Relaxed crystal structures

MoS2 (P-6m2), relaxed in HSE06+D3:
{"group": "P-6m2", "cell": {"a": 3.112, "c": 6.541}, "sites": [["Mo", "1a", 0, 0, 0], ["S", "2h", "1/3", "2/3", 0.2373]]}

SeS2 (P-3m1), relaxed in HSE06+D3:
{"group": "P-3m1", "cell": {"a": 3.489, "c": 5.64}, "sites": [["Se", "1a", 0, 0, 0], ["S", "2d", "1/3", "2/3", 0.2559]]}
